Relaxed crystal structures

NiPt4 (I4/m), relaxed in r2SCAN:
{"group": "I4/m", "cell": {"a": 6.119, "c": 3.883}, "sites": [["Ni", "2a", 0, 0, 0], ["Pt", "8h", 0.2023, 0.3963, 0]]}

Ta8Fe (I4/mmm), relaxed in r2SCAN:
{"group": "I4/mmm", "cell": {"a": 9.749, "c": 3.269}, "sites": [["Ta", "8h", 0.339, 0.339, 0], ["Ta", "8i", 0.3325, 0, 0], ["Fe", "2a", 0, 0, 0]]}

Ta8Fe (R-3), relaxed in r2SCAN:
{"group": "R-3", "cell": {"a": 7.991, "c": 8.434}, "sites": [["Fe", "3a", 0, 0, 0], ["Ta", "6c", 0, 0, 0.3284], ["Ta", "18f", 0.3231, -0.0049, 0.1076]]}
